Relaxed point defects in SrBaZrTiN4 (P4mm)

Each is one defect in a periodic cell, named by the atoms that it adds and removes. Nearby atoms may have rearranged, and its site needn't be the most stable one. Unless it was free, the lattice is the bulk crystal's, which may come from another functional.

One interstitial N atom (Ba8N33Sr8Ti8Zr8, charge -3), loosely relaxed in r2SCAN:
65
Lattice="-8.022 -8.022 0 8.022 -8.022 0 0 -8.022 8.1685" pbc="T T T"
Ba 2.003 -13.781 0.808
Ba -2.037 -10.014 1.037
Ba -6.036 -9.927 1.048
Ba -2.022 -14.048 1.065
Ba 1.999 -10.025 1.094
Ba 6.022 -10.013 1.054
Ba -2.015 -6.031 1.065
Ba 1.979 -6.013 1.09
N -0.14 -16.062 1.243
N -3.896 -8.043 1.25
N -4.039 -12.004 1.263
N -0.022 -8.051 1.277
N 4.017 -8.041 1.281
N 0.019 -3.975 1.253
N -0.061 -12.037 1.37
N 4.062 -12.034 1.366
N 1.987 -14.97 2.908
Zr 0.179 -15.943 3.273
Zr -4.05 -12.013 3.277
Zr -0.051 -8.042 3.285
Zr 4.041 -8.037 3.287
Zr -4.218 -7.916 3.284
Zr 0.022 -3.984 3.268
Zr -0.033 -12.038 3.372
Zr 4.031 -12.03 3.368
N 1.993 -8.066 3.989
N -0.01 -6.028 4.015
N 0.063 -18.011 4.088
N -1.968 -16.016 4.135
N -4.021 -14.055 4.051
N -6.027 -12.083 4.079
N 1.999 -11.971 4.141
N -4.079 -9.996 4.07
N -2.067 -12.011 4.155
N 6.065 -11.998 4.15
N -0.045 -10.026 4.183
N 4.038 -10.014 4.186
N -2.057 -7.997 4.15
N -0.07 -13.972 4.385
N 4.078 -13.964 4.361
Ti -6.031 -14.088 4.609
Ti -1.954 -18.014 4.719
Ti 1.991 -14.061 4.716
Ti -2.082 -9.993 4.723
Ti 1.991 -10.018 4.721
Ti -2.03 -14.052 4.76
Ti 6.022 -14.052 4.756
Ti 2 -18.06 4.899
N 2.014 -16.165 5.005
N -6.039 -14.219 6.397
N -1.931 -18.024 6.54
N -2.082 -10.021 6.544
Sr -0.045 -20.067 6.615
Sr 0.016 -15.982 6.638
Sr 3.96 -15.96 6.643
N -2.104 -14.052 6.593
N 6.121 -14.05 6.586
Sr 0.027 -12.071 6.641
Sr 3.941 -12.067 6.634
Sr -3.996 -12.044 6.611
N 2.01 -9.993 6.551
N 1.999 -18.477 6.716
Sr -4.01 -16.044 6.654
N 2.023 -13.887 6.672
Sr -0.03 -8.031 6.653

One interstitial N atom (Ba8N33Sr8Ti8Zr8, charge -2, atomic moments summing to 0.7 μB), loosely relaxed in r2SCAN:
65
Lattice="-8.022 -8.022 0 8.022 -8.022 0 0 -8.022 8.1685" pbc="T T T"
Ba 1.999 -13.905 0.918
Ba -2.003 -10.039 1.03
Ba 5.988 -10.039 1.023
Ba -2.058 -14.014 1.055
Ba 1.994 -10.023 1.088
Ba -6.027 -9.902 1.054
Ba -1.985 -5.99 1.061
Ba 1.988 -5.999 1.066
N -0.225 -16.045 1.235
N -3.814 -8.02 1.236
N -0.024 -12.056 1.336
N 4.021 -12.051 1.335
N -4.058 -11.98 1.275
N -0.005 -8.032 1.288
N 4.006 -8.033 1.297
N 0.041 -3.953 1.272
N 1.992 -15.341 2.938
Zr 0.049 -15.982 3.252
Zr -4.047 -12.006 3.283
Zr -0.024 -12.042 3.34
Zr 4.02 -12.038 3.339
Zr -4.082 -7.963 3.256
Zr -0.031 -8.027 3.296
Zr 4.02 -8.026 3.303
Zr 0.017 -3.977 3.282
N 0.044 -18.001 4.091
N -4.034 -14.037 4.077
N -6.027 -12.047 4.128
N -2.059 -12.007 4.136
N 1.997 -12.001 4.098
N 6.053 -12.001 4.137
N -4.064 -9.988 4.082
N 1.993 -8.049 4.067
N 0.004 -6.011 4.052
N -2.013 -16.019 4.186
N -0.03 -10.03 4.167
N 4.025 -10.026 4.174
N -2.015 -7.998 4.185
N -0.063 -13.988 4.312
N 4.068 -13.985 4.291
Ti -1.984 -18.03 4.728
Ti -6.03 -14.058 4.662
Ti 6.021 -14.034 4.749
Ti -2.052 -10.008 4.723
Ti 1.992 -10.018 4.721
Ti 1.994 -14.071 4.751
Ti -2.029 -14.034 4.752
Ti 1.997 -18.06 4.873
N 2.012 -16.1 4.974
N -1.958 -18.039 6.546
N -6.032 -14.123 6.466
N -2.055 -10.027 6.54
N 2.002 -10.005 6.547
Sr -0.02 -20.078 6.635
Sr -3.994 -16.043 6.643
Sr -0.015 -15.992 6.619
Sr 3.986 -15.972 6.63
N -2.071 -14.029 6.581
N 6.086 -14.026 6.576
N 2.021 -13.85 6.63
Sr -4.02 -12.056 6.631
Sr 0.014 -12.028 6.642
Sr 3.953 -12.025 6.641
Sr -0.041 -8.024 6.639
N 2.002 -18.365 6.68

One interstitial Ba atom (Ba9N32Sr8Ti8Zr8, charge +2), loosely relaxed in r2SCAN:
65
Lattice="-8.022 -8.022 0 8.022 -8.022 0 0 -8.022 8.1685" pbc="T T T"
Ba -1.956 -14.123 0.976
Ba 2.078 -14.019 0.988
Ba -5.941 -10.014 0.988
Ba 2.03 -10.021 1.002
Ba 6.066 -9.916 0.979
Ba 2.033 -5.993 1.004
N -3.937 -8.006 1.194
N -0.103 -8.008 1.219
N 0.079 -16.028 1.314
N -3.996 -12.15 1.297
N 0.087 -12.136 1.296
N 4.026 -11.886 1.294
Ba -1.948 -10.467 1.262
N 4.037 -8.008 1.293
Ba -1.952 -5.549 1.257
N 0.088 -3.881 1.29
Zr -3.904 -8.009 3.213
Zr -0.036 -8.009 3.229
Zr 0.091 -16.029 3.307
Zr -3.985 -12.128 3.302
Zr 0.08 -12.122 3.305
Zr 4.038 -11.908 3.299
Zr 4.037 -8.007 3.29
Zr 0.078 -3.895 3.299
N 4.111 -13.978 3.959
N -3.908 -10.06 3.963
N 0 -10.054 3.985
N -0.002 -5.963 3.981
N -1.947 -16.027 4.13
N 2.157 -16.031 4.102
N -1.954 -12.099 4.058
N -5.965 -12.03 4.136
N 2.06 -12.009 4.14
N 6.067 -11.937 4.056
N 1.98 -8.008 4.075
N 0.104 -17.996 4.238
N -4.001 -14.079 4.247
N 0.104 -14.063 4.246
N 4.022 -9.957 4.242
N -1.966 -8.008 4.197
Ti 2.166 -18.068 4.669
Ti -6.071 -14.015 4.661
Ti 2.168 -13.99 4.671
Ti 6.058 -13.972 4.662
Ti -1.962 -10.064 4.666
Ti 1.954 -10.021 4.664
Ti -1.964 -18.004 4.769
Ti -1.967 -14.053 4.772
Sr -4.497 -16.023 6.378
N 2.28 -18.079 6.485
Ba 0.509 -16.03 6.492
N -6.135 -14.062 6.482
N 2.286 -13.984 6.486
N 6.072 -13.971 6.478
N -1.949 -10.065 6.481
N 1.889 -9.971 6.484
Sr 0.044 -20.059 6.604
N -1.965 -18.136 6.601
Sr 4.17 -16.031 6.553
N -1.97 -13.928 6.604
Sr -3.965 -12.032 6.623
Sr 0.045 -11.994 6.609
Sr 4.06 -12.001 6.623
Sr -0.063 -8.007 6.571
Sr -2.064 -16.029 7.876

One interstitial Sr atom (Ba8N32Sr9Ti8Zr8, charge +2), loosely relaxed in r2SCAN:
65
Lattice="-8.022 -8.022 0 8.022 -8.022 0 0 -8.022 8.1685" pbc="T T T"
Ba 2.006 -14.134 0.999
Ba -2.04 -14.047 1.012
Ba -1.965 -10.017 1.022
Ba 5.996 -10.02 1.015
Ba -6.023 -9.931 0.996
Ba -1.983 -6.022 1.03
N 0.103 -8.015 1.185
N 3.938 -8.028 1.194
N 0.002 -16.04 1.342
N -0.037 -12.165 1.319
N 4.061 -12.15 1.319
N -3.957 -11.906 1.317
Ba 1.995 -10.464 1.277
N -3.995 -8.024 1.332
Ba 2.011 -5.579 1.273
N -0.034 -3.887 1.316
Zr 0.066 -8.023 3.211
Zr 3.946 -8.022 3.224
Zr -0.016 -16.044 3.334
Zr -0.024 -12.134 3.325
Zr 4.046 -12.133 3.326
Zr -3.979 -11.935 3.323
Zr -3.986 -8.021 3.327
Zr -0.023 -3.91 3.323
N -4.049 -14.004 3.993
N 0.049 -10.063 3.989
N 3.972 -10.063 3.992
N 0.05 -5.981 3.987
N -2.076 -16.043 4.102
N 2.01 -12.104 4.069
N -6.013 -11.964 4.07
N -1.924 -8.022 4.093
N 2.012 -16.045 4.21
N -2.002 -12.034 4.188
N 6.022 -12.032 4.189
N 2.005 -8.023 4.179
N -0.035 -18.003 4.274
N -0.036 -14.084 4.278
N 4.06 -14.085 4.268
N -3.963 -9.981 4.263
Ti -2.098 -18.057 4.695
Ti -6.016 -13.991 4.677
Ti -2.1 -14.029 4.698
Ti 6.114 -14.026 4.69
Ti 2.005 -10.075 4.678
Ti -1.91 -10.038 4.689
Ti 2.007 -18.021 4.8
Ti 2.006 -14.066 4.798
Sr -0.52 -16.043 6.441
Sr 4.53 -16.039 6.428
N -2.171 -18.005 6.515
N -2.171 -14.082 6.519
N 6.203 -14.089 6.509
N -6.012 -13.99 6.492
N 2.013 -10.073 6.493
N -1.828 -9.975 6.509
Sr -0.01 -20.053 6.639
N 2.021 -18.179 6.628
Sr -4.126 -16.043 6.577
N 2.015 -13.908 6.626
Sr -4.011 -12.035 6.634
Sr -0.01 -12.028 6.637
Sr 4.01 -12.034 6.638
Sr 0.114 -8.024 6.57
Sr 2.019 -16.043 7.839

One interstitial Zr atom (Ba8N32Sr8Ti8Zr9, charge +4), loosely relaxed in r2SCAN:
65
Lattice="-8.022 -8.022 0 8.022 -8.022 0 0 -8.022 8.1685" pbc="T T T"
Ba 2.006 -14.193 1.008
Ba -2.058 -14.026 1.01
Ba -1.955 -10.046 1.009
Ba 5.962 -10.039 1.013
Ba -6.012 -9.873 1.007
Ba -1.95 -5.998 1.011
N 0.365 -8.022 1.079
N 3.679 -8.021 1.082
N -0.104 -16.045 1.297
Ba 2.004 -10.601 1.278
N -3.888 -8.02 1.293
Ba 2.002 -5.442 1.277
N -0.037 -12.233 1.352
N 4.063 -12.225 1.35
N -3.96 -11.843 1.351
N -0.037 -3.808 1.352
Zr 0.145 -8.021 3.201
Zr 3.867 -8.022 3.206
Zr -0.08 -16.044 3.288
Zr -3.919 -8.022 3.283
Zr -0.015 -12.187 3.357
Zr 4.036 -12.182 3.356
Zr -3.986 -11.883 3.356
Zr -0.016 -3.856 3.357
N 2.011 -16.044 3.941
N -4.091 -13.988 3.925
N 0.086 -10.08 3.921
N 3.93 -10.077 3.925
N 0.087 -5.963 3.922
N -2.159 -16.043 4.054
N -1.843 -8.022 4.059
N 2.01 -12.196 4.189
N -2.002 -12.035 4.187
N 6.02 -12.03 4.187
N -6.013 -11.87 4.19
N 2.005 -8.022 4.233
N -0.043 -17.948 4.341
N -0.043 -14.139 4.34
N 4.068 -14.137 4.328
N -3.954 -9.929 4.328
Ti -2.137 -18.049 4.683
Ti -2.136 -14.038 4.685
Ti 6.146 -14.032 4.682
Ti -6.017 -13.95 4.693
Ti 2.004 -10.115 4.693
Ti -1.875 -10.033 4.682
Ti 2.007 -17.892 4.815
Ti 2.007 -14.195 4.815
Sr -0.516 -16.043 6.426
Sr 4.535 -16.044 6.409
N -2.22 -18.018 6.498
N -2.221 -14.069 6.5
N 6.242 -14.063 6.497
N -6.015 -13.939 6.504
N 2.006 -10.126 6.504
N -1.779 -10.001 6.497
Sr -0.036 -20.08 6.641
Sr -4.114 -16.045 6.617
Sr -3.985 -12.05 6.639
Sr -0.037 -12.008 6.64
Sr 4.037 -12.014 6.639
Sr 0.107 -8.021 6.608
N 2.024 -17.735 6.719
N 2.023 -14.352 6.719
Zr 2.026 -16.043 8.002

One interstitial Ti atom (Ba8N32Sr8Ti9Zr8, charge +4), loosely relaxed in r2SCAN:
65
Lattice="-8.022 -8.022 0 8.022 -8.022 0 0 -8.022 8.1685" pbc="T T T"
Ba 2 -14.207 1.03
Ba -2.06 -14.036 1.043
Ba -1.952 -10.044 1.048
Ba 5.948 -10.029 1.037
Ba -6.007 -9.859 1.029
N 0.471 -8.028 1.05
Ba -1.936 -6.005 1.045
N 3.567 -8.021 1.051
N -0.114 -16.05 1.332
Ba 2.006 -10.595 1.252
N -3.879 -8.018 1.326
Ba 1.998 -5.455 1.253
N -0.045 -12.249 1.385
N 4.073 -12.246 1.381
N -3.951 -11.831 1.38
N -0.046 -3.789 1.386
Zr 0.162 -8.024 3.2
Zr 3.852 -8.023 3.203
Zr -0.082 -16.044 3.324
Zr -3.919 -8.025 3.318
Zr -0.009 -12.191 3.389
Zr 4.028 -12.184 3.386
Zr -3.994 -11.885 3.385
Zr -0.008 -3.857 3.391
N -4.093 -13.994 3.938
N 0.09 -10.079 3.931
N 3.929 -10.075 3.938
N 0.089 -5.969 3.932
N 2.01 -16.045 3.974
N -2.168 -16.045 4.054
N -1.837 -8.024 4.059
N -2.002 -12.037 4.212
N 6.02 -12.032 4.211
N 2.004 -8.024 4.234
N 2.01 -12.2 4.264
N -6.012 -11.869 4.263
N -0.04 -17.945 4.386
N -0.04 -14.145 4.388
N 4.066 -14.143 4.37
N -3.957 -9.927 4.371
Ti -2.131 -18.042 4.716
Ti -2.131 -14.049 4.716
Ti 6.142 -14.043 4.71
Ti -6.016 -13.948 4.715
Ti 2.006 -10.121 4.715
Ti -1.879 -10.025 4.709
Ti 2.009 -17.869 4.878
Ti 2.007 -14.222 4.879
N -2.226 -18.019 6.53
Sr -0.458 -16.041 6.506
Sr 4.484 -16.047 6.486
N -2.231 -14.069 6.53
N 6.247 -14.065 6.524
N -6.014 -13.952 6.527
N 2.005 -10.117 6.528
N -1.772 -10.004 6.524
Sr -4.116 -16.048 6.639
Sr 0.11 -8.022 6.625
Sr -0.051 -20.094 6.666
Sr -3.977 -12.059 6.667
Sr -0.05 -12.003 6.667
Sr 4.048 -12.004 6.665
N 2.021 -17.61 6.784
N 2.025 -14.478 6.785
Ti 2.024 -16.045 8.044

N in place of one Ba atom (Ba7N33Sr8Ti8Zr8, charge +1), loosely relaxed in r2SCAN:
64
Lattice="-8.022 -8.022 0 8.022 -8.022 0 0 -8.022 8.1685" pbc="T T T"
Ba 2.005 -6.014 1.03
Ba -1.949 -14.036 1.075
Ba 2.001 -10.086 1.072
Ba -6.015 -9.967 1.077
Ba -2.007 -10.031 1.12
Ba 6.008 -10.039 1.127
Ba -2.069 -6.007 1.063
N -0.106 -16.152 1.283
N -0.101 -11.93 1.286
N 4.107 -11.936 1.28
N -3.905 -8.121 1.278
N -4.031 -12.056 1.367
N 0.026 -7.991 1.373
N 3.991 -8 1.367
N 0.031 -4.039 1.372
Zr 0.019 -16.025 3.285
Zr 0.018 -12.053 3.288
Zr 3.99 -12.054 3.289
Zr -4.034 -8.003 3.287
Zr -4.011 -12.03 3.357
Zr -0.002 -8.025 3.364
Zr 4.013 -8.026 3.359
Zr -0.004 -4.008 3.364
N -2.02 -8.017 4.149
N 0.005 -18.04 4.157
N 2.003 -16.057 4.174
N -1.999 -16.043 4.155
N -0.014 -14.039 4.174
N 4.023 -14.04 4.176
N -1.999 -12.035 4.156
N 2.004 -12.019 4.175
N 6.002 -12.039 4.15
N -4.013 -10.018 4.155
N 0.005 -10.037 4.16
N 4.008 -10.038 4.156
N -4.052 -14.038 4.255
N -6.02 -12.077 4.253
N 2.003 -7.98 4.251
N 0.049 -6.016 4.267
Ti -2.01 -18.048 4.74
Ti -6.018 -14.04 4.684
Ti 2 -14.039 4.727
Ti -2.01 -10.029 4.742
Ti 2.003 -18.035 4.767
Ti -1.995 -14.039 4.765
Ti 5.992 -14.039 4.769
Ti 2.004 -10.043 4.771
N 2.01 -14.039 6.548
N -2.007 -18.045 6.568
N 2.015 -18.033 6.583
N -1.98 -14.041 6.581
N 6 -14.039 6.583
N -2.002 -10.028 6.569
N 2.012 -10.047 6.587
Sr 0.014 -16.022 6.66
Sr 3.976 -16.024 6.672
Sr 0.012 -12.062 6.661
Sr 3.976 -12.056 6.673
Sr -0.127 -19.938 6.761
Sr -3.914 -16.159 6.762
N -6.01 -14.037 6.775
Sr -3.905 -11.918 6.767
Sr -0.121 -8.134 6.756
N -6.001 -14.046 7.949

N in place of one Ba atom (Ba7N33Sr8Ti8Zr8, charge +3), loosely relaxed in r2SCAN:
64
Lattice="-8.022 -8.022 0 8.022 -8.022 0 0 -8.022 8.1685" pbc="T T T"
N 0.783 -15.25 0.862
Ba 1.951 -6.07 1.012
Ba -2.116 -13.935 1.077
Ba -5.927 -10.134 1.078
Ba 1.967 -10.117 1.07
Ba -2.004 -10.035 1.068
Ba 6.001 -10.049 1.112
Ba -2.112 -6.043 1.061
N -0.123 -11.99 1.309
N 4.217 -11.827 1.29
N -3.96 -8.151 1.309
N -0.007 -8.029 1.316
N -4.068 -12.08 1.379
N 4.014 -8 1.357
N 0.04 -4.018 1.364
Zr 0.122 -15.917 3.292
Zr 0.006 -12.062 3.281
Zr 4.028 -12.019 3.287
Zr -0.024 -8.051 3.294
Zr -4.034 -8.018 3.281
Zr 4.007 -8.018 3.347
Zr -4.061 -12.08 3.4
Zr 0.005 -4.013 3.353
N 0.038 -17.97 3.979
N -1.928 -16.005 3.969
N -2.036 -12.083 4.131
N -4.061 -10.055 4.139
N 1.983 -16.028 4.192
N 0.013 -14.06 4.199
N 4.039 -14.024 4.158
N 2.024 -12.009 4.155
N 6.033 -12.018 4.181
N -0.018 -10.045 4.168
N 4.03 -10.013 4.178
N -2.02 -8.044 4.162
N 1.973 -7.992 4.245
N 0.038 -6.051 4.233
N -4.092 -14.074 4.347
N -6.052 -12.111 4.359
Ti -1.981 -18.021 4.683
Ti 2.049 -13.996 4.738
Ti -2.064 -10.084 4.71
Ti 1.984 -18.055 4.769
Ti -6.085 -14.106 4.773
Ti -2.019 -14.055 4.765
Ti 5.988 -14.047 4.769
Ti 1.992 -10.055 4.767
Sr -0.238 -8.257 6.406
N -1.948 -17.99 6.502
N 2.057 -13.994 6.546
N -2.048 -10.071 6.543
N 1.964 -18.034 6.576
N -1.983 -14.085 6.572
N 6.011 -14.081 6.586
Sr 3.987 -12.052 6.6
N 1.98 -10.044 6.586
Sr -0.133 -19.961 6.746
Sr -3.934 -16.17 6.744
Sr 0.02 -16.031 6.72
Sr 3.959 -16.04 6.662
Sr -0.014 -12.071 6.658
Sr -3.954 -11.968 6.768
N -6.242 -14.268 7.11
N -6.72 -14.742 8.102

N in place of one Ba atom (Ba7N33Sr8Ti8Zr8, charge -1), loosely relaxed in r2SCAN:
64
Lattice="-8.022 -8.022 0 8.022 -8.022 0 0 -8.022 8.1685" pbc="T T T"
Ba -1.976 -9.971 1.031
N 0.161 -16.459 1.109
N 0.15 -15.209 1.142
Ba -2.095 -13.873 1.066
Ba -5.858 -10.131 1.053
Ba 2.021 -10.084 1.086
Ba 5.984 -10.062 1.072
Ba -2.06 -6.012 1.08
Ba 1.979 -6.021 1.066
N -3.967 -12.015 1.335
N -0.085 -11.885 1.34
N 4.158 -11.912 1.284
N -3.953 -8.093 1.337
N 0.032 -8.002 1.298
N 4.068 -7.984 1.297
N 0.029 -3.987 1.317
Zr 0.094 -15.949 3.31
Zr 0.037 -12.031 3.31
Zr 4.022 -12.029 3.276
Zr -4.021 -7.985 3.313
Zr 0.018 -8.008 3.307
Zr 4.056 -8.005 3.303
Zr 0.016 -3.975 3.326
Zr -3.97 -11.995 3.361
N -1.913 -16 4.026
N 0.036 -17.99 4.144
N -3.965 -14.017 4.132
N -5.988 -11.996 4.128
N 6.026 -12.003 4.139
N 4.049 -10.009 4.111
N -1.992 -7.998 4.136
N 2.032 -8.009 4.108
N 0.016 -5.997 4.122
N 2 -16.013 4.218
N 4.042 -14.009 4.193
N -1.972 -12.02 4.186
N 2.045 -12 4.182
N -4 -9.992 4.181
N 0.029 -10.014 4.157
N 0.033 -14.013 4.288
Ti -1.965 -18.017 4.724
Ti -5.988 -14.02 4.687
Ti 6.038 -14.016 4.742
Ti 2.035 -9.996 4.736
Ti 2.007 -18.047 4.772
Ti -1.983 -14.014 4.766
Ti 2.036 -13.987 4.783
Ti -1.987 -9.995 4.761
N -1.982 -17.989 6.536
N -5.975 -14.023 6.474
N 2.012 -18.067 6.594
N -2.02 -14.05 6.588
N 2.077 -13.981 6.603
N 6.052 -14.017 6.565
Sr 4.054 -11.984 6.559
N -1.966 -9.977 6.575
N 2.075 -9.99 6.557
Sr 0.013 -16.028 6.672
Sr 4.04 -16.041 6.654
Sr -0.002 -11.985 6.65
Sr 0.095 -7.909 6.679
Sr 0.135 -20.214 6.85
Sr -4.126 -15.925 6.802
Sr -4.095 -12.113 6.781

N in place of one Ba atom (Ba7N33Sr8Ti8Zr8, charge -3), loosely relaxed in r2SCAN:
64
Lattice="-8.022 -8.022 0 8.022 -8.022 0 0 -8.022 8.1685" pbc="T T T"
Ba 5.939 -10.1 1.049
Ba -1.994 -10.015 1.007
N -0.349 -16.393 1.075
Ba -1.861 -14.069 1.1
Ba 2.026 -10.064 1.077
Ba -6.051 -9.874 1.102
Ba -2.049 -5.997 1.074
Ba 2.018 -5.992 1.086
N 0.642 -15.363 1.256
N -3.991 -12.009 1.263
N 4.029 -12.021 1.334
N -0.039 -11.85 1.339
N -3.829 -8.068 1.338
N 0.023 -8.006 1.333
N 3.994 -7.995 1.284
N 0.029 -4.025 1.281
Zr 0.126 -15.913 3.216
Zr -3.98 -12.003 3.275
Zr 0.055 -12.026 3.307
Zr 3.992 -12.049 3.312
Zr -4.003 -7.971 3.308
Zr 0.006 -8.016 3.341
Zr 4.04 -8.007 3.289
Zr 0.019 -3.977 3.288
N 0.051 -17.991 4.079
N -1.946 -15.992 4.052
N -3.98 -14.016 4.093
N -5.991 -12.002 4.082
N -1.975 -12.029 4.1
N 6.032 -12.006 4.108
N -4.002 -10 4.104
N 4.038 -10.01 4.128
N 2.028 -8.01 4.117
N 0.014 -5.991 4.11
N 4.051 -14.014 4.245
N 0.028 -10.029 4.198
N -2.006 -7.995 4.192
N 2.024 -16.02 4.252
N 0.028 -14.019 4.254
N 2.031 -11.995 4.252
Ti -1.96 -18.006 4.696
Ti 2.016 -18.038 4.741
Ti -5.989 -14.005 4.686
Ti -1.995 -14.025 4.739
Ti -2.005 -10.025 4.743
Ti 2.041 -14.006 4.795
Ti 6.057 -13.999 4.768
Ti 2.038 -9.983 4.773
N -1.938 -17.991 6.509
N -5.951 -13.962 6.465
N -2.066 -10.104 6.541
N 2.016 -18.08 6.569
Sr 0.004 -16.037 6.606
N -2.035 -14.031 6.568
N 2.056 -14.016 6.617
N 6.095 -13.97 6.594
N 2.082 -9.952 6.601
Sr 4.071 -16.027 6.666
Sr 0.003 -11.959 6.664
Sr 4.051 -11.978 6.659
Sr 0.146 -20.168 6.84
Sr -4.124 -15.891 6.826
Sr -4.081 -12.095 6.759
Sr 0.144 -7.868 6.854

N in place of one Ba atom (Ba7N33Sr8Ti8Zr8, charge +2, atomic moments summing to 0.7 μB), loosely relaxed in r2SCAN:
64
Lattice="-8.022 -8.022 0 8.022 -8.022 0 0 -8.022 8.1685" pbc="T T T"
Ba 1.998 -6.028 1.018
Ba -1.97 -14.034 1.077
Ba 2.009 -10.068 1.085
Ba -6.023 -9.978 1.08
Ba -2.011 -10.027 1.136
Ba 6.021 -10.028 1.132
Ba -2.048 -6.021 1.08
N -0.121 -16.154 1.271
N -0.119 -11.917 1.271
N 4.14 -11.922 1.273
N -3.886 -8.132 1.273
N -4.034 -12.044 1.37
N 0.027 -8.009 1.37
N 3.999 -8.012 1.37
N 0.032 -4.031 1.372
Zr 0.014 -16.028 3.307
Zr 0.014 -12.049 3.306
Zr 4 -12.044 3.308
Zr -4.021 -8.011 3.308
Zr -4.01 -12.025 3.36
Zr 0 -8.03 3.36
Zr 4.01 -8.03 3.36
Zr 0 -4.003 3.362
N 0.007 -18.031 4.167
N 2.005 -16.053 4.162
N -1.999 -16.043 4.156
N -4.048 -14.039 4.208
N -0.017 -14.039 4.167
N 4.028 -14.039 4.16
N -1.999 -12.035 4.156
N 2.005 -12.024 4.163
N 6.008 -12.034 4.154
N -4.017 -10.011 4.175
N 0.006 -10.046 4.166
N 4.006 -10.044 4.174
N -2.014 -8.021 4.157
N 0.041 -6.017 4.205
N -6.019 -12.073 4.294
N 2.002 -7.983 4.295
Ti -6.024 -14.039 4.646
Ti 2.003 -14.039 4.721
Ti -2.01 -10.031 4.749
Ti -2.01 -18.047 4.751
Ti 2 -18.024 4.784
Ti -2.002 -14.039 4.765
Ti 5.999 -14.038 4.761
Ti 2.001 -10.053 4.783
N 2.018 -14.035 6.536
N -1.998 -18.046 6.575
N 2.006 -18.028 6.596
N -2.01 -14.038 6.58
N 6.024 -14.041 6.574
N 2.01 -10.05 6.594
N -2.003 -10.03 6.574
Sr 0.007 -16.022 6.68
Sr 3.983 -16.031 6.682
N -6.029 -14.042 6.725
Sr 0.003 -12.05 6.678
Sr 3.992 -12.046 6.68
Sr -0.131 -19.947 6.75
Sr -3.904 -16.159 6.753
Sr -3.906 -11.919 6.752
Sr -0.129 -8.14 6.752
N -6.034 -14.052 7.897

N in place of one Ba atom (Ba7N33Sr8Ti8Zr8, charge +4, atomic moments summing to 0.7 μB), loosely relaxed in r2SCAN:
64
Lattice="-8.022 -8.022 0 8.022 -8.022 0 0 -8.022 8.1685" pbc="T T T"
N 0.806 -15.236 0.88
Ba 1.955 -6.06 0.992
Ba -2.133 -13.971 1.071
Ba -5.948 -10.158 1.075
Ba 2.015 -10.079 1.059
Ba 5.985 -10.064 1.114
Ba -2.026 -10.046 1.111
Ba -2.068 -6.015 1.055
N -0.154 -11.917 1.273
N 4.196 -11.85 1.288
N -3.899 -8.182 1.28
N -0.006 -8.035 1.336
N -4.066 -12.088 1.386
N 4.012 -7.997 1.359
N 0.033 -4.018 1.362
Zr 0.104 -15.938 3.297
Zr 0.003 -12.036 3.31
Zr 4.022 -12.021 3.284
Zr -4.015 -8.023 3.308
Zr -0.025 -8.049 3.307
Zr 4.008 -8.019 3.349
Zr -4.065 -12.087 3.402
Zr 0.004 -4.019 3.352
N 0.031 -17.979 3.993
N -1.933 -16.013 3.991
N 0.008 -14.052 4.147
N 4.033 -14.034 4.138
N -2.027 -12.077 4.122
N 2.01 -12.008 4.134
N -4.057 -10.05 4.129
N 1.988 -16.033 4.154
N 6.028 -12.02 4.182
N -0.025 -10.052 4.179
N 4.027 -10.015 4.182
N -2.031 -8.05 4.175
N 1.973 -7.99 4.244
N 0.035 -6.052 4.243
N -4.09 -14.075 4.355
N -6.053 -12.114 4.356
Ti -1.987 -18.029 4.699
Ti 2.038 -14.005 4.718
Ti -2.069 -10.087 4.721
Ti 1.982 -18.053 4.762
Ti -6.083 -14.105 4.774
Ti -2.014 -14.055 4.762
Ti 5.987 -14.04 4.768
Ti 2 -10.051 4.767
Sr -0.235 -8.248 6.417
N -1.954 -18 6.517
N 2.042 -14.006 6.523
N -2.047 -10.074 6.55
N 1.962 -18.016 6.565
N -1.961 -14.082 6.565
N 6 -14.075 6.582
Sr 3.982 -12.054 6.605
N 1.984 -10.047 6.583
Sr -0.138 -19.944 6.722
Sr -3.911 -16.181 6.727
Sr 0.008 -16.035 6.732
Sr 3.961 -16.037 6.678
Sr -0.002 -12.078 6.681
Sr -3.968 -11.971 6.769
N -6.232 -14.255 7.119
N -6.703 -14.721 8.117

N in place of one Ba atom (Ba7N33Sr8Ti8Zr8, charge -2, atomic moments summing to 0.6 μB), loosely relaxed in r2SCAN:
64
Lattice="-8.022 -8.022 0 8.022 -8.022 0 0 -8.022 8.1685" pbc="T T T"
Ba -1.98 -9.993 1.015
N -0.258 -16.325 1.126
Ba -1.949 -13.987 1.084
Ba 2.015 -10.085 1.079
Ba 5.942 -10.09 1.062
Ba -5.965 -9.973 1.089
Ba -2.066 -6.012 1.083
Ba 2.009 -6.005 1.072
N 0.675 -15.322 1.243
N -3.983 -12.012 1.283
N 4.066 -11.988 1.32
N -0.07 -11.896 1.336
N -3.883 -8.093 1.331
N 0.03 -8.003 1.315
N 4.024 -7.992 1.287
N 0.031 -3.998 1.283
Zr 0.1 -15.943 3.272
Zr -3.977 -12 3.301
Zr 0.046 -12.031 3.311
Zr 3.998 -12.044 3.303
Zr -4.009 -7.978 3.307
Zr 0.008 -8.012 3.326
Zr 4.045 -8.009 3.296
Zr 0.012 -3.974 3.294
N 0.045 -17.989 4.096
N -1.941 -15.999 4.067
N -3.975 -14.016 4.101
N -5.995 -11.998 4.08
N -1.973 -12.026 4.132
N 6.028 -12.006 4.122
N -4 -9.997 4.132
N 4.038 -10.011 4.131
N 2.028 -8.009 4.109
N 0.012 -5.99 4.104
N 2.022 -16.025 4.243
N 0.023 -14.023 4.247
N 4.048 -14.014 4.229
N 2.031 -11.994 4.229
N 0.028 -10.024 4.178
N -2.003 -7.995 4.168
Ti -1.97 -18.012 4.711
Ti 2.016 -18.04 4.749
Ti -5.991 -14.007 4.681
Ti -1.998 -14.024 4.75
Ti 2.038 -14.006 4.781
Ti 6.053 -14.008 4.76
Ti -1.996 -10.016 4.751
Ti 2.032 -9.987 4.764
N -1.951 -18.002 6.523
N -5.965 -13.975 6.46
N 2.015 -18.081 6.576
Sr 0.002 -16.037 6.647
N -2.03 -14.034 6.578
N 2.055 -14.007 6.602
N 6.093 -13.99 6.59
Sr 4.05 -11.982 6.626
N -2.033 -10.064 6.555
N 2.063 -9.953 6.595
Sr 4.052 -16.034 6.652
Sr -0.004 -11.98 6.651
Sr 0.139 -20.157 6.818
Sr -4.119 -15.9 6.813
Sr -4.089 -12.102 6.76
Sr 0.153 -7.861 6.801
